Relaxed crystal structures

NpB6 (Pm-3m), relaxed in r2SCAN:
{"group": "Pm-3m", "cell": {"a": 4.104}, "sites": [["Np", "1a", 0, 0, 0], ["B", "6f", 0.1987, 0.5, 0.5]]}

ThB6 (Pm-3m), relaxed in PBE:
{"group": "Pm-3m", "cell": {"a": 4.109}, "sites": [["Th", "1a", 0, 0, 0], ["B", "6f", 0.1975, 0.5, 0.5]]}

PuB6 (Pm-3m), relaxed in r2SCAN:
{"group": "Pm-3m", "cell": {"a": 4.113}, "sites": [["Pu", "1a", 0, 0, 0], ["B", "6f", 0.1993, 0.5, 0.5]]}

GdB6 (Pm-3m), relaxed in r2SCAN:
{"group": "Pm-3m", "cell": {"a": 4.1}, "sites": [["Gd", "1a", 0, 0, 0], ["B", "6f", 0.1991, 0.5, 0.5]]}
